Relaxed surfaces of Cs3ZnCl5 (I4/mcm)

Miller indices refer to the conventional cell with roughly a = 9.2 Å, c = 14.5 Å. A slab's termination, or an adsorbate's site, needn't be the most stable one. Unless it was free, the lattice is the bulk crystal's, which may come from another functional.

A (100) slab (30 Cl, 18 Cs and 6 Zn atoms), relaxed in r2SCAN:
54
Lattice="9.262 0 0 0 14.5374 0 0 0 28.6796" pbc="T T F"
Cs 7.881 0 8.238
Cs 1.381 7.269 8.238
Cl 1.398 2.36 8.425
Cl 7.864 4.909 8.425
Cl 7.864 9.628 8.425
Cl 1.398 12.178 8.425
Zn 0 3.634 9.646
Zn 0 10.903 9.646
Cl 4.864 0 9.697
Cl 4.398 7.269 9.697
Cs 4.631 3.634 9.911
Cs 4.631 10.903 9.911
Cl 8.045 2.228 10.972
Cl 1.217 5.041 10.972
Cl 1.217 9.497 10.972
Cl 8.045 12.31 10.972
Cs 1.656 0 11.119
Cs 7.606 7.269 11.119
Cs 6.208 0 12.845
Cs 3.054 7.269 12.845
Cl 3.337 2.304 13.047
Cl 5.925 4.965 13.047
Cl 5.925 9.572 13.047
Cl 3.337 12.234 13.047
Cl 0 0 14.34
Cs 0 3.634 14.34
Zn 4.631 3.634 14.34
Cl 0 7.269 14.34
Cs 0 10.903 14.34
Zn 4.631 10.903 14.34
Cl 5.925 2.304 15.632
Cl 3.337 4.965 15.632
Cl 3.337 9.572 15.632
Cl 5.925 12.234 15.632
Cs 3.054 0 15.835
Cs 6.208 7.269 15.835
Cs 7.606 0 17.56
Cs 1.656 7.269 17.56
Cl 1.217 2.228 17.707
Cl 8.045 5.041 17.707
Cl 8.045 9.497 17.707
Cl 1.217 12.31 17.707
Cs 4.631 3.634 18.768
Cs 4.631 10.903 18.768
Cl 4.398 0 18.983
Zn 0 3.634 19.034
Cl 4.864 7.269 18.983
Zn 0 10.903 19.034
Cl 7.864 2.36 20.255
Cl 1.398 4.909 20.255
Cl 1.398 9.628 20.255
Cl 7.864 12.178 20.255
Cs 1.381 0 20.442
Cs 7.881 7.269 20.442

A (101) slab (40 Cl, 24 Cs and 8 Zn atoms), relaxed in r2SCAN with the first 30 atoms held:
72
Lattice="9.784 0 0 -1.0161 16.3176 0 0 0 32.0027" pbc="T T F"
Cs 6.154 0.226 13.377
Cs 0.754 8.385 13.377
Cl 2.725 0.002 13.679
Cl 7.109 8.161 13.679
Cs 2.7 3.806 14.049
Zn 4.892 7.886 14.049
Cs 7.084 11.965 14.049
Zn -0.508 16.045 14.049
Cl 9.297 1.728 14.418
Cl 3.897 9.886 14.418
Cs 7.592 4.711 14.72
Cs 2.192 12.87 14.72
Cl 4.664 6.542 15.857
Cl -0.736 14.701 15.857
Cl 5.4 2.356 16.001
Cl 0 10.514 16.001
Cl 0.736 6.328 16.146
Cl 5.12 14.487 16.146
Cs 3.208 0 17.282
Cs 7.592 8.159 17.282
Cl 1.503 2.984 17.584
Cl 5.887 11.142 17.584
Cs 8.1 0.905 17.954
Zn 0.508 4.984 17.954
Cs 2.7 9.064 17.954
Zn 4.892 13.143 17.954
Cl 8.075 4.709 18.324
Cl 2.675 12.868 18.324
Cs 4.646 4.485 18.626
Cs -0.754 12.644 18.626
Cl 0.176 0.051 8.422
Cl 5.271 4.387 8.641
Cl 0.199 12.211 8.599
Cs 6.873 14.019 9.24
Cs 2.161 5.64 9.43
Cl 5.8 0.719 9.819
Cl 0.467 8.666 9.846
Zn -0.498 10.742 10.112
Zn 4.914 2.768 10.172
Cs 1.642 15.174 10.219
Cl 7.032 10.468 10.292
Cs 7.13 6.765 10.478
Cs 8.984 2.097 10.726
Cl 2.707 2.543 10.675
Cs 3.478 10.513 10.765
Cl 0.004 5.255 12.019
Cl 4.409 13.434 11.954
Cl 5.932 3.571 12.081
Cl 3.921 7.083 12.135
Cl 0.34 11.534 12.113
Cl 8.257 15.096 12.267
Cl 5.911 14.092 19.736
Cl 5.061 1.336 19.89
Cl 1.479 5.787 19.867
Cl -0.532 9.299 19.922
Cl 5.396 7.615 19.984
Cl -0.025 15.753 20.049
Cs 1.922 2.357 21.238
Cl 2.693 10.327 21.327
Cs 6.2 10.773 21.277
Cs 8.054 6.105 21.524
Cl 8.152 2.402 21.711
Zn 0.486 10.102 21.83
Cs 2.742 14.013 21.783
Zn 5.898 2.128 21.891
Cl 4.933 4.204 22.157
Cl -0.4 12.151 22.184
Cs 3.239 7.23 22.573
Cs 7.295 15.169 22.763
Cl 5.201 0.659 23.404
Cl 0.129 8.483 23.362
Cl 5.224 12.819 23.581

A (112) slab (30 Cl, 18 Cs and 6 Zn atoms), relaxed in r2SCAN:
54
Lattice="9.784 0 0 0 13.0985 0 0 0 30.9766" pbc="T T F"
Cs 2.612 1.254 8.522
Cl 5.311 3.43 8.476
Cs 6.762 6.545 8.738
Cl 3.829 11.542 9.661
Cl 3.801 7.894 9.758
Cs 0.812 9.762 9.868
Cl 7.091 9.694 10.068
Cl 0.255 0.05 10.546
Zn 4.86 9.737 10.526
Cl 9.591 6.526 10.55
Zn 4.882 3.393 10.702
Cl 2.659 3.398 11.119
Cs 9.001 3.232 11.418
Cl 5.767 1.528 11.632
Cl 5.895 5.142 11.734
Cl 4.709 9.811 12.8
Cs 7.571 12.014 12.86
Cs 2.686 6.535 12.984
Cs 2.75 13.093 13.124
Cs 7.637 7.718 13.159
Cl 0.772 9.87 13.27
Cl 9.294 1.414 14.526
Cl 9.369 5.058 14.541
Cs 6.188 3.266 14.749
Cl 2.755 3.165 15.068
Cl 5.4 0 15.488
Zn 0.531 3.211 15.452
Cl 5.4 6.549 15.488
Zn 0.485 9.887 15.525
Cl 8.045 9.934 15.909
Cs 4.613 9.833 16.228
Cl 1.431 8.04 16.435
Cl 1.506 11.684 16.451
Cl 0.244 3.228 17.707
Cs 3.163 5.381 17.818
Cs 8.05 0.006 17.852
Cs 8.114 6.563 17.993
Cs 3.229 1.085 18.117
Cl 6.091 3.287 18.176
Cl 4.905 7.956 19.242
Cl 5.033 11.571 19.345
Cs 1.799 9.867 19.559
Cl 8.141 9.7 19.857
Zn 5.918 9.705 20.275
Cl 1.209 6.572 20.426
Cl 0.761 13.048 20.431
Zn 5.94 3.362 20.45
Cl 3.709 3.404 20.908
Cs 0.204 3.337 21.109
Cl 6.999 5.205 21.219
Cl 6.971 1.557 21.316
Cs 4.038 6.553 22.238
Cl 5.49 9.668 22.501
Cs 8.188 11.845 22.454

A (310) slab (40 Cl, 24 Cs and 8 Zn atoms), relaxed in r2SCAN with the first 24 atoms held:
72
Lattice="14.5374 0 0 -7.2687 14.6445 0 0 0 29.009" pbc="T T F"
Cl 4.973 2.76 12.223
Cl 9.564 2.76 12.223
Zn 3.634 4.393 13.04
Zn 10.903 4.393 13.04
Cl 4.973 6.027 13.857
Cl 9.564 6.027 13.857
Cs 0 6.315 14.001
Cs 0 11.212 14.048
Cl -4.973 11.068 14.335
Cl 4.973 11.068 14.335
Cl 0 0 14.505
Cs 3.634 0 14.505
Cl 7.269 0 14.505
Cs 10.903 0 14.505
Cl 2.296 3.577 14.674
Cl 12.242 3.577 14.674
Cs 7.269 3.433 14.961
Cs 7.269 8.33 15.008
Cl -2.296 8.617 15.152
Cl 2.296 8.617 15.152
Zn -3.634 10.251 15.969
Zn 3.634 10.251 15.969
Cl -2.296 11.885 16.786
Cl 2.296 11.885 16.786
Cs 7.269 13.723 8.227
Cl 0 2.333 8.507
Cl -2.322 13.954 8.465
Cl 2.322 13.954 8.465
Cl 7.268 3.092 8.798
Cs 3.641 2.639 8.928
Cs 10.896 2.639 8.928
Cs 0 11.287 9.18
Cl -4.889 11.334 9.369
Cl 4.889 11.334 9.369
Zn -3.62 13.052 10.073
Zn 3.62 13.052 10.073
Cl 2.254 0.004 10.925
Cl 12.283 0.004 10.924
Cs 7.269 0.478 10.987
Cs 7.268 5.4 11.124
Cl -2.398 5.218 11.344
Cl 2.398 5.218 11.344
Cl 0 8.904 11.54
Cl 7.269 8.688 11.647
Cl -2.229 12.343 11.733
Cl 2.229 12.343 11.733
Cs -3.63 8.851 11.785
Cs 3.63 8.851 11.785
Cs 0 2.474 11.948
Cs 7.269 12.086 12.014
Cs 0 2.596 16.992
Cs 7.269 12.201 16.975
Cl 4.945 2.223 17.226
Cl 9.592 2.223 17.226
Cs 3.687 5.829 17.219
Cs 10.85 5.828 17.219
Cl 7.269 5.728 17.435
Cl 0 6.045 17.378
Cl 4.946 9.349 17.556
Cl 9.592 9.349 17.556
Cs 0 9.285 17.816
Cs 0 14.246 17.942
Cl 2.067 0.061 18.366
Cl 12.47 0.061 18.366
Zn 3.65 1.575 19.008
Zn 10.887 1.575 19.009
Cl 2.467 3.405 19.676
Cl 12.071 3.405 19.676
Cs 7.269 3.407 19.815
Cl 5.081 0.805 20.55
Cl 9.457 0.805 20.55
Cs 0 1.331 20.877
